Relaxed surfaces of BiTeSn (P-3m1)

Miller indices refer to the conventional cell with roughly a = 4.5 Å, c = 22.6 Å. A slab's termination, or an adsorbate's site, needn't be the most stable one. Unless it was free, the lattice is the bulk crystal's, which may come from another functional.

A (0001) slab (4 Bi, 4 Sn and 4 Te atoms), relaxed in r2SCAN+rVV10 with the first 6 atoms held:
12
Lattice="4.4422 0 0 -2.2211 3.847 0 0 0 35.5064" pbc="T T F"
Sn 0 0 12.554
Bi 2.221 1.282 14.788
Bi 0 2.565 16.435
Sn 0 0 18.669
Te 2.221 1.282 20.195
Sn 0 2.565 22.474
Te 0 0 7.22
Sn 2.221 1.282 8.716
Te 0 2.565 11.036
Te 0 0 23.994
Bi 2.221 1.282 26.676
Bi 0 2.565 28.315

A (0001) slab (4 Bi, 4 Sn and 4 Te atoms), relaxed in r2SCAN+rVV10 with the first 6 atoms held:
12
Lattice="4.4422 0 0 -2.2211 3.847 0 0 0 35.8841" pbc="T T F"
Bi 0 2.565 12.637
Sn 0 0 14.872
Te 2.221 1.282 16.398
Sn 0 2.565 18.676
Te 0 0 20.195
Bi 2.221 1.282 22.852
Te 0 2.565 7.194
Sn 0 0 8.686
Bi 2.221 1.282 10.992
Bi 0 2.565 24.478
Te 0 0 27.193
Sn 2.221 1.282 28.743
